Relaxed structures: F-43m GaP(100) on P41212 SiO2(001)

8 cells of GaP(100) on 5 of SiO2(001), with [001] along [120]; the film is strained by +1.9% and +1.9% in the plane and −1.8% along its normal. The learned potential PET-MAD placed the film on the substrate, for up to three pairs of terminations. DFT then relaxed up to 6 Å on each side of the interface, with the rest of the substrate held and the rest of the film rigid, and the same atoms of each slab alone.

The strained slab of F-43m GaP(100) alone (56 Ga and 56 P atoms), relaxed in r2SCAN+rVV10:
112
Lattice="4.9536 9.9073 0 -9.9073 4.9536 0 0 0 30.24" pbc="T T F"
Ga -0.537 2.027 6.822
Ga -5.491 4.504 6.822
Ga 1.939 6.981 6.823
Ga -3.015 9.458 6.822
P -2.606 1.338 6.995
P -7.56 3.815 6.995
P -3.423 5.194 6.995
P -0.129 6.292 6.996
P -8.377 7.671 6.995
P -5.083 8.769 6.995
P -0.947 10.148 6.995
P -5.9 12.625 6.995
Ga -3.014 3.266 8.426
Ga 0.7 4.505 8.425
Ga -7.968 5.743 8.425
Ga -4.253 6.981 8.425
Ga -0.539 8.22 8.426
Ga 3.177 9.458 8.426
Ga -5.492 10.697 8.425
Ga -1.776 11.935 8.426
P 0.083 0.166 9.782
P -4.871 2.643 9.783
P -1.158 3.889 9.783
P 2.559 5.12 9.783
P -6.112 6.366 9.783
P -2.395 7.597 9.783
P 1.318 8.843 9.782
P -3.636 11.32 9.782
Ga -0.537 2.027 11.115
Ga -5.491 4.505 11.115
Ga -1.776 5.743 11.119
Ga 1.939 6.982 11.115
Ga -6.73 8.22 11.119
Ga -3.015 9.459 11.115
Ga 0.701 10.697 11.119
Ga -4.253 13.173 11.119
P -2.395 1.408 12.452
P 1.32 2.647 12.452
P -7.349 3.885 12.452
P -3.633 5.124 12.452
P 0.082 6.362 12.452
P 3.797 7.6 12.452
P -4.872 8.839 12.452
P -1.157 10.077 12.452
Ga -3.014 3.266 13.786
Ga 0.701 4.504 13.786
Ga -7.968 5.743 13.786
Ga -4.253 6.981 13.786
Ga -0.537 8.22 13.786
Ga 3.178 9.458 13.786
Ga -5.491 10.696 13.786
Ga -1.776 11.935 13.786
P 0.082 0.17 15.121
P -4.872 2.647 15.121
P -1.157 3.885 15.121
P 2.559 5.124 15.121
P -6.11 6.362 15.121
P -2.395 7.6 15.121
P 1.32 8.839 15.121
P -3.633 11.316 15.121
Ga -0.537 2.027 16.455
Ga -5.491 4.504 16.455
Ga -1.776 5.743 16.455
Ga 1.939 6.981 16.455
Ga -6.729 8.22 16.455
Ga -3.014 9.458 16.455
Ga 0.701 10.696 16.455
Ga -4.253 13.173 16.455
P -2.395 1.408 17.789
P 1.32 2.647 17.789
P -7.349 3.885 17.789
P -3.633 5.124 17.789
P 0.082 6.362 17.789
P 3.797 7.6 17.789
P -4.872 8.839 17.789
P -1.157 10.077 17.789
Ga -3.014 3.266 19.123
Ga 0.704 4.505 19.12
Ga -7.968 5.743 19.123
Ga -4.25 6.982 19.12
Ga -0.537 8.22 19.123
Ga 3.181 9.459 19.12
Ga -5.491 10.696 19.123
Ga -1.773 11.935 19.12
P 0.082 0.168 20.45
P -4.872 2.644 20.45
P -1.153 3.883 20.448
P 2.559 5.121 20.45
P -6.107 6.36 20.448
P -2.395 7.598 20.45
P 1.324 8.837 20.448
P -3.63 11.314 20.448
Ga -0.534 2.027 21.809
Ga -5.487 4.504 21.809
Ga -1.774 5.74 21.81
Ga 1.943 6.981 21.809
Ga -6.728 8.217 21.81
Ga -3.01 9.458 21.809
Ga 0.703 10.694 21.81
Ga -4.251 13.171 21.81
P -2.463 1.621 23.234
P -7.417 4.098 23.234
P -3.561 4.913 23.235
P 0.014 6.574 23.234
P -8.515 7.39 23.235
P -4.94 9.051 23.234
P -1.084 9.867 23.235
P -6.038 12.344 23.235
Ga 0.7 4.505 23.354
Ga -4.253 6.982 23.354
Ga 3.177 9.459 23.354
Ga -1.777 11.936 23.354

The interface (56 Ga, 110 O, 56 P and 55 Si atoms), relaxed in r2SCAN+rVV10:
277
Lattice="4.9536 9.9073 0 -9.9073 4.9536 0 0 0 50.4" pbc="T T F"
O -1.911 1.301 6.929
O -6.865 6.255 6.929
O -1.911 6.255 6.929
O 3.043 6.255 6.929
O -1.911 11.208 6.929
Si -8.001 5.896 7.854
Si -3.047 5.896 7.854
Si 1.907 5.896 7.854
Si -3.047 10.85 7.854
Si 1.906 10.85 7.854
O -8.646 4.457 8.154
O -3.693 4.457 8.154
O 1.261 4.457 8.154
O -3.693 9.41 8.154
O 1.261 9.41 8.154
O -3.732 1.936 8.926
O -8.686 6.889 8.926
O -3.732 6.889 8.926
O 1.221 6.889 8.926
O -3.732 11.843 8.926
Si -3.45 3.454 9.401
Si 1.504 3.454 9.401
Si -3.45 8.407 9.401
Si 1.504 8.407 9.401
Si -3.45 13.361 9.401
O -6.868 3.633 9.873
O -1.915 3.633 9.873
O -6.868 8.587 9.873
O -1.915 8.587 9.873
O 3.039 8.587 9.873
O -4.394 3.786 10.661
O 0.56 3.786 10.661
O -4.394 8.74 10.661
O 0.56 8.74 10.661
O -4.394 13.693 10.661
Si -5.921 3.989 11.129
Si -0.968 3.989 11.129
Si -5.922 8.943 11.129
Si -0.968 8.943 11.129
Si 3.986 8.942 11.129
O -6.139 5.525 11.572
O -1.185 5.525 11.572
O -6.139 10.479 11.572
O -1.185 10.478 11.572
O 3.769 10.479 11.572
O -1.302 3.046 12.393
O -6.256 7.999 12.393
O -1.303 7.999 12.393
O 3.651 7.999 12.393
O -1.303 12.953 12.393
Si -1.513 1.512 12.843
Si -6.466 6.466 12.843
Si -1.513 6.466 12.843
Si -6.466 11.42 12.843
Si -1.513 11.42 12.843
O -7.999 6.256 13.293
O -3.046 6.256 13.293
O 1.908 6.256 13.293
O -3.046 11.21 13.293
O 1.908 11.21 13.293
O -0.569 1.174 14.107
O -5.523 6.128 14.107
O -0.569 6.128 14.107
O -5.523 11.082 14.107
O -0.569 11.082 14.107
Si -8.943 5.918 14.557
Si -3.989 5.918 14.557
Si 0.964 5.918 14.557
Si -3.989 10.872 14.557
Si 0.964 10.872 14.557
O -8.733 4.385 15.007
O -3.779 4.385 15.007
O 1.174 4.385 15.007
O -3.779 9.338 15.007
O 1.174 9.338 15.007
O -3.651 1.908 15.821
O -8.605 6.862 15.821
O -3.651 6.862 15.821
O 1.302 6.862 15.821
O -3.651 11.815 15.821
Si -3.441 3.441 16.271
Si 1.512 3.441 16.271
Si -3.441 8.395 16.271
Si 1.513 8.395 16.271
Si -3.441 13.348 16.271
O -6.862 3.651 16.721
O -1.908 3.651 16.721
O -6.862 8.605 16.721
O -1.908 8.605 16.721
O 3.046 8.605 16.721
O -4.385 3.779 17.535
O 0.569 3.779 17.535
O -4.385 8.733 17.535
O 0.569 8.733 17.535
O -4.385 13.687 17.535
Si -5.918 3.989 17.985
Si -0.964 3.989 17.985
Si -5.918 8.943 17.985
Si -0.964 8.943 17.985
Si 3.989 8.943 17.985
O -6.128 5.523 18.435
O -1.174 5.523 18.435
O -6.128 10.476 18.435
O -1.174 10.476 18.435
O 3.779 10.476 18.435
O -1.302 3.046 19.249
O -6.256 7.999 19.249
O -1.303 7.999 19.249
O 3.651 7.999 19.249
O -1.303 12.953 19.249
Si -1.513 1.512 19.698
Si -6.466 6.466 19.698
Si -1.513 6.466 19.698
Si -6.466 11.42 19.698
Si -1.513 11.42 19.698
O -3.055 6.312 20.145
O 1.887 6.268 20.051
O -3.051 11.207 20.128
O -7.984 6.157 20.17
O 1.938 11.08 20.212
O -0.585 6.102 20.948
O -0.578 10.987 20.936
O -0.538 1.236 20.968
O -5.563 6.31 21.003
O -5.482 11.086 20.982
Si 0.961 5.845 21.289
Si -4.044 5.981 21.372
Si 0.932 10.767 21.444
Si -8.928 5.96 21.471
Si -3.92 10.922 21.46
O 1.189 4.295 21.637
O -4.066 4.375 21.58
O -3.58 9.422 22.006
O -8.835 4.473 22.093
O 1.08 9.278 22.062
O -3.781 1.905 22.643
O 1.338 6.703 22.58
O -3.414 11.924 22.638
O -8.481 6.939 22.681
O -3.674 6.87 22.679
Si -3.576 3.482 22.823
O -2 3.786 22.915
Si 1.432 3.546 23.05
Si 1.421 8.175 23.192
Si -3.49 8.384 23.248
Si -3.433 13.409 23.298
O 2.941 8.31 23.677
O -7.112 9.067 23.721
O -6.989 4.051 23.938
O -1.106 6.065 23.926
O 0.297 3.898 24.132
O -4.375 3.973 24.132
Si -1.221 4.455 24.14
O -2.12 8.414 24.122
O -4.612 8.832 24.319
O 0.421 8.206 24.488
O -4.534 13.284 24.497
Si -0.995 7.438 24.76
Si -6.097 8.476 24.823
Si 3.871 8.723 24.92
Si -5.729 3.766 24.962
O -6.354 6.9 25.012
O 3.651 10.263 25.291
O -1.896 4.117 25.538
O -1.058 12.238 25.578
Ga 2.37 10.118 26.617
Ga -2.515 11.983 26.686
Ga -0.567 4.384 26.774
Ga -5.804 6.805 26.776
P -0.945 6.675 27.006
P 2.93 7.89 26.985
P -4.873 4.827 27.094
P -6.053 9.057 27.113
P -2.134 9.848 27.213
P -3.424 14.003 27.217
P 0.337 2.426 27.274
P -3.626 1.966 27.372
Ga -2.923 5.839 28.376
Ga 0.961 7.181 28.378
Ga -4.036 9.582 28.499
Ga -5.212 13.327 28.549
Ga -7.914 8.299 28.59
Ga -0.372 10.771 28.594
Ga -1.601 2.12 28.66
Ga -6.641 4.479 28.703
P 1.497 5.3 29.816
P -3.524 7.659 29.816
P -2.216 4.062 29.866
P -7.144 6.465 29.926
P 0.316 8.916 29.874
P -4.719 11.407 29.868
P 3.986 10.156 29.956
P -0.994 12.587 30.01
Ga -4.072 3.379 31.235
Ga -0.346 4.647 31.207
Ga -9.018 5.844 31.245
Ga -5.313 7.068 31.248
Ga -1.603 8.289 31.173
Ga -6.557 10.808 31.212
Ga 2.129 9.549 31.251
Ga -2.884 12.017 31.254
P 0.258 2.746 32.567
P -4.696 5.223 32.567
P -0.981 6.462 32.567
P 2.735 7.7 32.567
P -5.934 8.938 32.567
P -2.219 10.177 32.567
P 1.496 11.415 32.567
P -3.457 13.892 32.567
Ga -1.6 2.127 33.901
Ga -6.553 4.604 33.901
Ga -2.838 5.842 33.901
Ga 0.877 7.081 33.901
Ga -7.792 8.319 33.901
Ga -4.077 9.558 33.901
Ga -0.361 10.796 33.901
Ga -5.315 13.273 33.901
P -2.219 3.985 35.236
P 1.496 5.223 35.236
P -7.173 6.462 35.236
P -3.457 7.7 35.236
P 0.258 8.938 35.236
P 3.973 10.177 35.236
P -4.696 11.415 35.236
P -0.981 12.654 35.236
Ga -4.077 3.366 36.57
Ga -0.361 4.604 36.57
Ga -9.03 5.843 36.57
Ga -5.315 7.081 36.57
Ga -1.6 8.319 36.57
Ga 2.116 9.558 36.57
Ga -6.553 10.796 36.57
Ga -2.838 12.034 36.57
P 0.258 2.746 37.904
P -4.696 5.223 37.904
P -0.981 6.462 37.904
P 2.735 7.7 37.904
P -5.934 8.938 37.904
P -2.219 10.177 37.904
P 1.496 11.415 37.904
P -3.457 13.892 37.904
Ga -1.601 2.13 39.236
Ga -6.554 4.607 39.236
Ga -2.838 5.843 39.238
Ga 0.876 7.083 39.236
Ga -7.792 8.319 39.238
Ga -4.078 9.56 39.236
Ga -0.361 10.796 39.238
Ga -5.315 13.273 39.238
P -2.221 3.984 40.565
P 1.493 5.225 40.563
P -7.175 6.46 40.565
P -3.461 7.702 40.563
P 0.256 8.937 40.565
P 3.97 10.178 40.563
P -4.698 11.414 40.565
P -0.984 12.655 40.563
Ga -4.08 3.365 41.925
Ga -0.364 4.607 41.924
Ga -9.033 5.842 41.925
Ga -5.317 7.084 41.924
Ga -1.603 8.319 41.925
Ga 2.113 9.56 41.924
Ga -6.556 10.796 41.925
Ga -2.841 12.037 41.924
P 0.469 2.82 43.349
P -4.485 5.296 43.349
P 2.945 7.773 43.349
P -2.008 10.25 43.349
P -1.192 6.394 43.35
P -6.146 8.87 43.35
P 1.285 11.347 43.35
P -3.669 13.824 43.35
Ga -1.598 2.127 43.469
Ga -6.552 4.604 43.469
Ga 0.878 7.081 43.469
Ga -4.075 9.558 43.469

The interface (56 Ga, 110 O, 56 P and 55 Si atoms), relaxed in r2SCAN+rVV10:
277
Lattice="4.9536 9.9073 0 -9.9073 4.9536 0 0 0 51.2" pbc="T T F"
O -0.788 1.311 6.772
O -5.742 6.264 6.772
O -0.788 6.264 6.772
O -5.742 11.218 6.772
O -0.788 11.218 6.772
Si -9.432 5.897 7.516
Si -4.478 5.897 7.516
Si 0.475 5.897 7.516
Si -4.478 10.851 7.516
Si 0.475 10.851 7.516
O -8.805 4.433 7.683
O -3.851 4.433 7.683
O 1.103 4.433 7.683
O -3.851 9.386 7.683
O 1.103 9.386 7.683
O -3.611 1.916 8.452
O -8.564 6.87 8.452
O -3.611 6.87 8.452
O 1.343 6.87 8.452
O -3.611 11.824 8.452
Si -3.424 3.457 8.902
Si 1.529 3.457 8.902
Si -3.424 8.41 8.902
Si 1.529 8.41 8.902
Si -3.424 13.364 8.902
O -6.844 3.668 9.339
O -1.89 3.668 9.339
O -6.844 8.622 9.339
O -1.89 8.622 9.339
O 3.064 8.622 9.339
O -4.367 3.775 10.181
O 0.586 3.775 10.181
O -4.367 8.728 10.181
O 0.586 8.728 10.181
O -4.367 13.682 10.181
Si -5.907 3.99 10.614
Si -0.954 3.99 10.614
Si -5.907 8.944 10.614
Si -0.954 8.944 10.614
Si 4 8.944 10.614
O -6.117 5.529 11.053
O -1.163 5.529 11.053
O -6.117 10.483 11.053
O -1.163 10.483 11.053
O 3.79 10.483 11.053
O -1.302 3.046 11.872
O -6.256 7.999 11.872
O -1.303 7.999 11.872
O 3.651 7.999 11.872
O -1.303 12.953 11.872
Si -1.513 1.512 12.322
Si -6.466 6.466 12.322
Si -1.513 6.466 12.322
Si -6.466 11.42 12.322
Si -1.513 11.42 12.322
O -7.999 6.256 12.772
O -3.046 6.256 12.772
O 1.908 6.256 12.772
O -3.046 11.21 12.772
O 1.908 11.21 12.772
O -0.569 1.174 13.586
O -5.523 6.128 13.586
O -0.569 6.128 13.586
O -5.523 11.082 13.586
O -0.569 11.082 13.586
Si -8.943 5.918 14.036
Si -3.989 5.918 14.036
Si 0.964 5.918 14.036
Si -3.989 10.872 14.036
Si 0.964 10.872 14.036
O -8.733 4.385 14.486
O -3.779 4.385 14.486
O 1.174 4.385 14.486
O -3.779 9.338 14.486
O 1.174 9.338 14.486
O -3.651 1.908 15.3
O -8.605 6.862 15.3
O -3.651 6.862 15.3
O 1.302 6.862 15.3
O -3.651 11.815 15.3
Si -3.441 3.441 15.75
Si 1.512 3.441 15.75
Si -3.441 8.395 15.75
Si 1.513 8.395 15.75
Si -3.441 13.348 15.75
O -6.862 3.651 16.2
O -1.908 3.651 16.2
O -6.862 8.605 16.2
O -1.908 8.605 16.2
O 3.046 8.605 16.2
O -4.385 3.779 17.014
O 0.569 3.779 17.014
O -4.385 8.733 17.014
O 0.569 8.733 17.014
O -4.385 13.687 17.014
Si -5.918 3.989 17.464
Si -0.964 3.989 17.464
Si -5.918 8.943 17.464
Si -0.964 8.943 17.464
Si 3.989 8.943 17.464
O -6.128 5.523 17.914
O -1.174 5.523 17.914
O -6.128 10.476 17.914
O -1.174 10.476 17.914
O 3.779 10.476 17.914
O -1.302 3.046 18.728
O -6.256 7.999 18.728
O -1.303 7.999 18.728
O 3.651 7.999 18.728
O -1.303 12.953 18.728
Si -1.513 1.512 19.177
Si -6.466 6.466 19.177
Si -1.513 6.466 19.177
Si -6.466 11.42 19.177
Si -1.513 11.42 19.177
O 1.883 6.206 19.515
O -3.058 6.221 19.558
O -8 6.288 19.622
O -3.061 11.207 19.594
O 1.929 11.205 19.714
O -0.539 1.054 20.404
O -5.517 6.083 20.435
O -0.582 6.222 20.471
O -0.582 11.113 20.453
O -5.553 11.25 20.486
Si 0.967 5.908 20.802
Si -8.909 5.865 20.886
Si -3.967 5.91 20.851
Si -4.015 10.947 20.868
Si 0.934 10.898 20.955
O 1.019 4.34 21.167
O -4.045 9.374 21.227
O -8.438 4.394 21.375
O -3.654 4.417 21.37
O 1.041 9.356 21.436
O 1.511 6.82 22.021
O -3.59 6.937 22.035
O -8.701 6.85 22.148
O -3.505 11.814 22.133
O -3.722 1.964 22.213
Si 1.424 3.455 22.451
Si -3.596 8.48 22.475
Si 1.377 8.314 22.619
Si -3.491 3.491 22.688
O -6.913 8.682 22.716
Si -3.37 13.336 22.68
O -2.122 9.024 22.874
O -1.999 3.61 23.313
O 2.717 8.831 23.334
O -6.989 3.579 23.575
O -4.609 13.693 23.624
O 0.519 3.886 23.721
O 0.214 8.201 23.738
O -4.479 3.99 23.841
O -4.536 8.644 23.792
Si -6.073 9.114 24.035
O -6.046 10.776 24.036
Si -1.278 8.595 24.181
Si -0.919 4.119 24.398
Si 3.908 8.786 24.418
Si -5.869 4.043 24.696
O -0.974 5.75 24.682
P -2.333 6.697 24.885
O -1.147 9.858 25.222
O -6.139 5.521 25.253
P -6.032 11.686 25.393
O 3.959 9.972 25.49
P 0.392 10.554 25.464
P -7.223 8.449 25.758
Ga -0.339 12.531 26.591
Ga -6.386 6.569 26.727
Ga -1.271 3.785 26.788
Ga 2.566 5.378 27.019
Ga -2.475 7.462 27.097
Ga -4.322 12.094 27.122
Ga -5.038 14.498 27.081
Ga 1.034 9.344 27.253
P -3.309 3.354 27.989
P 0.46 4.746 28.142
P -8.227 5.869 28.112
P -2.12 12.043 28.107
P -4.514 7.102 28.173
P -0.766 8.348 28.363
P 2.951 9.58 28.473
P -5.721 10.873 28.575
Ga 1.075 2.794 29.47
Ga -7.585 4.032 29.495
Ga -3.872 5.199 29.48
Ga -2.675 1.642 29.583
Ga -0.211 6.438 29.65
Ga -5.101 8.912 29.65
Ga -1.492 10.289 29.573
Ga 3.489 7.738 29.826
P -0.779 2.209 30.889
P -5.74 4.639 30.874
P -2.091 5.856 30.922
P -7.016 8.342 30.911
P 0.413 10.868 30.903
P 1.6 7.099 31.008
P -3.268 9.586 30.958
P -4.463 13.344 30.953
Ga -0.19 0.312 32.264
Ga -5.144 2.789 32.264
Ga -1.429 4.028 32.264
Ga 2.287 5.266 32.264
Ga -6.382 6.504 32.264
Ga -2.667 7.743 32.264
Ga 1.048 8.981 32.264
Ga -3.905 11.458 32.264
P -3.286 3.408 33.599
P 0.429 4.647 33.599
P -8.24 5.885 33.599
P -4.525 7.124 33.599
P -0.809 8.362 33.599
P 2.906 9.6 33.599
P -5.763 10.839 33.599
P -2.048 12.077 33.599
Ga -2.667 1.551 34.933
Ga 1.048 2.789 34.933
Ga -7.621 4.028 34.933
Ga -3.905 5.266 34.933
Ga -0.19 6.504 34.933
Ga 3.525 7.743 34.933
Ga -5.144 8.981 34.933
Ga -1.429 10.22 34.933
P -0.809 2.17 36.267
P -5.763 4.647 36.267
P -2.048 5.885 36.267
P 1.667 7.124 36.267
P -7.002 8.362 36.267
P -3.286 9.6 36.267
P 0.429 10.839 36.267
P -4.525 13.316 36.267
Ga -0.19 0.312 37.601
Ga -5.144 2.789 37.601
Ga -1.429 4.028 37.601
Ga 2.287 5.266 37.601
Ga -6.382 6.504 37.601
Ga -2.667 7.743 37.601
Ga 1.048 8.981 37.601
Ga -3.905 11.458 37.601
P -3.286 3.409 38.947
P 0.429 4.645 38.915
P -8.24 5.886 38.947
P -4.524 7.122 38.915
P -0.81 8.363 38.947
P 2.906 9.599 38.915
P -5.763 10.84 38.947
P -2.047 12.075 38.915
Ga -2.657 1.523 40.263
Ga 1.042 2.817 40.264
Ga -7.611 4 40.263
Ga -3.912 5.293 40.264
Ga -0.18 6.476 40.263
Ga 3.519 7.77 40.264
Ga -5.134 8.953 40.263
Ga -1.435 10.247 40.264
P -0.805 2.162 41.618
P -5.759 4.638 41.618
P -2.045 5.881 41.619
P 1.672 7.115 41.618
P -6.998 8.358 41.619
P -3.282 9.592 41.618
P 0.432 10.835 41.619
P -4.521 13.312 41.619
Ga -4.685 2.936 42.868
Ga -1.887 3.867 42.86
Ga -9.639 5.413 42.868
Ga -6.84 6.344 42.86
Ga -2.208 7.89 42.868
Ga 0.59 8.821 42.86
Ga -7.162 10.367 42.868
Ga -4.363 11.298 42.86
P -3.272 3.379 44.542
P -8.226 5.856 44.542
P -0.795 8.332 44.542
P -5.749 10.809 44.542

The strained slab of F-43m GaP(100) alone (56 Ga and 56 P atoms), relaxed in r2SCAN+rVV10:
112
Lattice="4.9536 9.9073 0 -9.9073 4.9536 0 0 0 33.6" pbc="T T F"
P -2.053 5.939 7.183
P -7.008 8.415 7.183
P 0.422 10.892 7.183
P -4.529 13.37 7.183
Ga -1.539 4.579 8.855
Ga -6.492 7.056 8.855
Ga -2.458 7.335 8.856
Ga 0.938 9.532 8.855
Ga -7.411 9.812 8.855
Ga -4.016 12.009 8.855
Ga 0.019 12.289 8.855
Ga -4.934 14.766 8.856
P -3.236 3.475 10.105
P 0.476 4.723 10.105
P -8.189 5.952 10.105
P -4.477 7.2 10.105
P -0.759 8.428 10.105
P 2.953 9.676 10.105
P -5.712 10.905 10.105
P -2.001 12.153 10.105
Ga -2.605 1.627 11.466
Ga 1.076 2.853 11.457
Ga -7.559 4.104 11.466
Ga -3.878 5.33 11.457
Ga -0.128 6.58 11.466
Ga 3.553 7.807 11.457
Ga -5.082 9.057 11.466
Ga -1.401 10.284 11.457
P -0.762 2.241 12.804
P -5.716 4.717 12.804
P -2.005 5.955 12.792
P 1.714 7.194 12.804
P -6.958 8.431 12.792
P -3.239 9.671 12.804
P 0.472 10.908 12.792
P -4.481 13.385 12.792
Ga -0.144 0.382 14.132
Ga -5.098 2.859 14.132
Ga -1.383 4.098 14.132
Ga 2.332 5.336 14.132
Ga -6.336 6.575 14.132
Ga -2.621 7.813 14.132
Ga 1.094 9.051 14.132
Ga -3.86 11.528 14.132
P -3.24 3.479 15.466
P 0.475 4.717 15.466
P -8.194 5.955 15.466
P -4.479 7.194 15.466
P -0.764 8.432 15.466
P 2.952 9.671 15.466
P -5.717 10.909 15.466
P -2.002 12.148 15.466
Ga -2.621 1.621 16.8
Ga 1.094 2.859 16.8
Ga -7.575 4.098 16.8
Ga -3.86 5.336 16.8
Ga -0.144 6.575 16.8
Ga 3.571 7.813 16.8
Ga -5.098 9.051 16.8
Ga -1.383 10.29 16.8
P -0.764 2.24 18.134
P -5.717 4.717 18.134
P -2.002 5.955 18.134
P 1.713 7.194 18.134
P -6.956 8.432 18.134
P -3.24 9.671 18.134
P 0.475 10.909 18.134
P -4.479 13.386 18.134
Ga -0.144 0.382 19.469
Ga -5.098 2.859 19.469
Ga -1.383 4.098 19.469
Ga 2.332 5.336 19.469
Ga -6.336 6.575 19.469
Ga -2.621 7.813 19.469
Ga 1.094 9.051 19.469
Ga -3.86 11.528 19.469
P -3.241 3.479 20.814
P 0.475 4.715 20.783
P -8.194 5.956 20.814
P -4.478 7.192 20.783
P -0.764 8.433 20.814
P 2.952 9.669 20.783
P -5.717 10.91 20.814
P -2.002 12.146 20.783
Ga -2.611 1.593 22.131
Ga 1.088 2.887 22.131
Ga -7.565 4.07 22.131
Ga -3.866 5.364 22.131
Ga -0.134 6.547 22.131
Ga 3.565 7.84 22.131
Ga -5.088 9.024 22.131
Ga -1.389 10.317 22.131
P -0.759 2.232 23.486
P -5.713 4.709 23.486
P -1.999 5.952 23.486
P 1.718 7.185 23.486
P -6.952 8.428 23.486
P -3.236 9.662 23.486
P 0.478 10.905 23.486
P -4.475 13.382 23.486
Ga -4.639 3.006 24.736
Ga -1.841 3.937 24.727
Ga -9.593 5.483 24.736
Ga -6.794 6.414 24.727
Ga -2.162 7.96 24.736
Ga 0.636 8.891 24.727
Ga -7.116 10.437 24.736
Ga -4.318 11.368 24.727
P -3.226 3.449 26.41
P -8.18 5.926 26.41
P -0.749 8.403 26.41
P -5.703 10.88 26.41
